Relaxed surfaces of AsNb2O6F (Imma)

Miller indices refer to the conventional cell with roughly a = 7.1 Å, b = 7.4 Å, c = 10.5 Å. A slab's termination, or an adsorbate's site, needn't be the most stable one. Unless it was free, the lattice is the bulk crystal's, which may come from another functional.

A (101) slab (4 As, 4 F, 8 Nb and 24 O atoms), relaxed in r2SCAN with the first 18 atoms held:
40
Lattice="7.3546 0 0 -3.5889 6.4196 0 0 0 26.3388" pbc="T T F"
O -1.135 2.823 10.986
Nb 1.986 0.992 11.284
Nb 5.664 0.992 11.284
Nb 0.192 4.202 11.284
O 1.518 5.581 11.583
O 3.818 1.559 11.894
O -1.203 5.536 11.894
O 1.574 1.234 13.086
O 6.021 1.298 13.253
O 0.099 3.74 13.253
F 4.354 3.917 13.781
Nb 0.295 1.984 14.216
As 3.972 1.984 14.216
As -1.499 5.194 14.216
F 3.591 0.051 14.65
O 0.491 0.228 15.178
O 1.924 2.67 15.178
O -0.984 2.734 15.345
O 4.004 1.397 6.949
O -0.971 5.453 6.949
Nb 3.585 0.054 7.946
F 0.13 2.081 8.527
As 7.151 0.123 8.848
As 1.676 3.327 8.848
O 5.486 0.546 9.256
O 0.494 4.574 9.256
F 3.2 4.594 9.341
O 2.49 0.697 9.485
O 0.162 0.383 10.651
O 1.628 2.882 10.651
O 4.173 2.184 16.082
O -1.577 4.921 16.082
Nb 2.467 2.808 16.971
Nb -2.953 6.106 16.971
O 3.194 4.598 17.206
Nb -1.128 2.819 17.277
O 1.986 0.992 17.574
O 6.657 0.963 17.562
O 0.702 3.349 17.562
O 5.151 3.45 18.506

A (010) slab (6 As, 6 F, 12 Nb and 36 O atoms), relaxed in r2SCAN with the first 24 atoms held:
60
Lattice="7.0533 0 0 0 10.5462 0 0 0 25.9438" pbc="T T F"
As 0 0 11.111
Nb 3.527 0 11.111
Nb 0 5.273 11.111
As 3.527 5.273 11.111
O 1.551 6.495 11.556
O 5.502 6.495 11.556
O 1.976 9.324 11.556
O 5.078 9.324 11.556
O 3.527 0.537 12.972
F 0 0.781 12.972
F 3.527 4.492 12.972
O 0 4.736 12.972
O 3.527 7.305 12.972
Nb 1.763 7.91 12.972
Nb 5.29 7.91 12.972
O 0 8.514 12.972
O 1.551 6.495 14.388
O 5.502 6.495 14.388
O 1.976 9.324 14.388
O 5.078 9.324 14.388
As 0 0 14.833
Nb 3.527 0 14.833
Nb 0 5.273 14.833
As 3.527 5.273 14.833
As 0 0.362 7.31
O 1.5 3.874 7.476
O 5.553 3.874 7.476
O 1.302 1.29 7.983
O 5.751 1.29 7.983
Nb 0 4.688 7.973
F 0 9.67 8.608
O 3.527 3.25 8.657
Nb 1.919 2.554 9.322
Nb 5.134 2.554 9.322
O 0 6.021 9.313
F 3.527 5.886 9.391
O 0 3.362 9.498
O 3.527 1.15 9.63
O 2.01 4.046 10.659
O 5.043 4.046 10.659
O 1.381 1.164 10.754
O 5.673 1.164 10.754
O 1.381 1.164 15.19
O 5.673 1.164 15.19
O 2.01 4.046 15.285
O 5.043 4.046 15.285
O 3.527 1.15 16.313
O 0 3.362 16.446
Nb 1.919 2.554 16.622
Nb 5.134 2.554 16.622
F 3.527 5.886 16.553
O 0 6.021 16.631
O 3.527 3.25 17.287
F 0 9.67 17.335
O 1.302 1.29 17.961
O 5.751 1.29 17.961
Nb 0 4.688 17.971
O 1.5 3.874 18.467
O 5.553 3.874 18.467
As 0 0.362 18.633

A (101) slab (4 As, 4 F, 8 Nb and 24 O atoms), relaxed in r2SCAN with the first 17 atoms held:
40
Lattice="7.3546 0 0 -3.5889 6.4196 0 0 0 25.3139" pbc="T T F"
F 4.354 3.917 10.497
Nb 0.295 1.984 10.931
As 3.972 1.984 10.931
As -1.499 5.194 10.931
F 3.591 0.051 11.366
O 0.491 0.228 11.894
O 1.924 2.67 11.894
O -0.984 2.734 12.061
O 4.127 2.409 13.253
O -1.795 4.852 13.253
O 2.838 4.807 13.564
Nb -1.396 2.976 13.863
Nb 2.281 2.976 13.863
Nb -3.19 6.186 13.863
O 1.725 1.145 14.161
O 6.358 1.1 14.473
O 0.436 3.543 14.473
O -0.009 0.592 7.212
O 1.362 2.929 7.212
O -1.246 2.888 7.478
O 3.755 1.479 7.552
O -1.165 5.63 7.552
Nb 1.776 1.115 7.662
O 1.453 5.619 7.899
Nb 5.574 1.079 7.958
Nb 0.072 4.237 7.958
O 1.486 1.286 9.478
O 5.809 1.368 9.838
O -0.066 3.892 9.838
O 2.95 3.182 15.598
O -3.044 5.502 15.598
O -1.742 3.179 15.81
F 0.256 6.321 16.657
As 5.326 1.432 17.01
Nb 3.858 4.208 17.024
As -0.357 4.282 17.01
F -0.447 2.419 17.891
O 4.202 2.352 17.859
O -1.708 4.814 17.859
O 2.582 4.957 17.913

A (013) slab (8 As, 8 F, 16 Nb and 48 O atoms), relaxed in r2SCAN with the first 34 atoms held:
80
Lattice="7.0533 0 0 3.5266 12.3465 0 0 0 28.4806" pbc="T T F"
F 7.053 6.52 11.775
Nb 3.527 4.504 11.864
As 7.053 4.504 11.864
Nb 5.29 10.677 11.864
Nb 8.817 10.677 11.864
F 7.053 2.488 11.952
O 3.527 2.592 12.173
O 3.527 10.936 12.41
O 1.976 0.215 12.538
O 5.078 0.215 12.538
O 1.976 4.624 13.159
O 5.078 4.624 13.159
Nb 3.527 1.139 13.453
As 7.053 1.139 13.453
O 5.502 10.001 13.747
O 8.604 10.001 13.747
O 1.976 2.064 14.368
O 5.078 2.064 14.368
O 7.053 3.69 14.496
O 7.053 12.033 14.733
Nb 1.763 3.948 15.042
Nb 5.29 3.948 15.042
As 3.527 10.121 15.042
Nb 7.053 10.121 15.042
F 3.527 12.137 14.954
F 3.527 8.105 15.131
O 7.053 8.209 15.352
O 3.527 4.206 15.589
O 5.502 5.832 15.717
O 8.604 5.832 15.717
O 5.502 10.241 16.337
O 8.604 10.241 16.337
As 3.527 6.756 16.632
Nb 7.053 6.756 16.632
F 3.527 0.982 7.168
O 3.527 4.476 7.686
O 5.236 11.519 7.654
O 8.87 11.519 7.654
O 7.053 4.655 8.065
As 7.053 11.962 8.243
O 3.527 9.216 8.545
Nb 1.864 4.933 8.579
Nb 5.189 4.933 8.579
Nb 3.527 11.033 8.573
O 2.108 6.68 8.857
O 4.945 6.68 8.857
F 7.053 9.403 8.863
Nb 3.527 7.834 10.065
O 4.777 11.23 10.139
O 9.33 11.23 10.139
O 2.094 4.241 10.231
O 4.959 4.241 10.231
As 7.053 8.356 10.31
O 4.982 8.668 10.873
O 9.124 8.668 10.873
O 3.527 6.311 11.208
O 7.053 9.771 11.413
O 1.265 3.385 16.866
O 5.788 3.385 16.866
O 5.129 7.671 17.351
O 8.978 7.671 17.351
F 3.527 2.483 17.871
F 3.527 5.228 18.135
O 7.053 5.582 18.129
Nb 5.258 9.596 18.141
Nb 8.849 9.596 18.141
Nb 7.053 3.593 18.219
O 3.527 9.004 18.709
O 7.053 9.243 18.772
O 4.81 11.194 18.891
O 9.297 11.194 18.891
O 7.053 1.982 19.129
As 3.527 3.686 19.065
O 2.006 3.81 19.652
O 5.047 3.81 19.652
Nb 7.053 0.164 19.867
O 2.172 0.835 20.149
O 4.881 0.835 20.149
As 3.527 0.135 20.871
O 3.527 12.076 21.508

A (103) slab (8 As, 8 F, 16 Nb and 48 O atoms), relaxed in r2SCAN with the first 34 atoms held:
80
Lattice="7.4426 0 0 -3.7213 11.8212 0 0 0 28.3235" pbc="T T F"
Nb 5.582 1.206 11.707
As 0 7.117 11.707
As 3.721 7.117 11.707
O -0.445 4.804 11.92
O 4.166 4.804 11.92
F 1.861 6.768 12.406
O -1.861 10.513 12.8
O 4.166 0.385 12.879
O 6.998 0.385 12.879
O 5.582 2.515 13.035
Nb 5.582 4.363 13.281
Nb 0 10.273 13.281
Nb 3.721 10.273 13.281
O -1.861 6.21 13.526
O -0.445 8.34 13.683
O 4.166 8.34 13.683
O 1.861 10.034 13.761
F 1.861 1.957 14.155
O -0.445 3.922 14.641
O 4.166 3.922 14.641
As 0 1.608 14.854
As 3.721 1.608 14.854
Nb -1.861 7.519 14.854
O -3.277 11.116 15.066
O -0.445 11.116 15.066
F 5.582 1.26 15.553
O 1.861 5.004 15.946
O -0.445 6.698 16.025
O 4.166 6.698 16.025
O -1.861 8.827 16.181
Nb 0 4.765 16.427
Nb 3.721 4.765 16.427
Nb -1.861 10.675 16.427
O 1.861 0.702 16.672
O 0.509 6.465 7.148
O 3.212 6.465 7.148
Nb 1.861 6.186 8.165
F 5.582 0.813 8.309
As 0.076 0.342 8.811
As 3.646 0.342 8.811
O 0.452 10.531 9.12
O 3.269 10.531 9.12
O 0.49 4.512 9.206
O 3.231 4.512 9.206
O 1.861 7.723 9.548
F -1.861 11.639 9.638
Nb 1.861 9.571 10.059
O -0.203 1.335 10.323
O 3.924 1.335 10.323
O 5.582 3.048 10.587
Nb 0.1 3.525 10.587
Nb 3.621 3.525 10.587
F -1.861 7.519 11.04
O 1.861 3.095 11.221
O 1.861 11.101 11.244
O 0.414 8.886 11.455
O 3.307 8.886 11.455
O 0.43 2.804 16.833
O 3.291 2.804 16.833
O 5.582 4.447 16.848
F 1.861 7.641 16.891
O -0.413 10.465 17.902
O 4.134 10.465 17.902
Nb 1.861 2.243 18.031
As 0.275 7.342 18.137
As 3.446 7.342 18.137
O 0.38 5.592 18.202
O 3.341 5.592 18.202
F -1.861 7.238 18.764
O 0.435 1.082 19.117
O 3.286 1.082 19.117
O 1.861 3.542 19.252
O 1.861 7.361 19.338
Nb -0.097 11.208 19.515
Nb 3.818 11.208 19.515
O 1.861 11.047 19.878
Nb 1.861 5.405 20.225
O -1.861 10.813 20.303
O 0.477 5.44 21.259
O 3.245 5.44 21.259
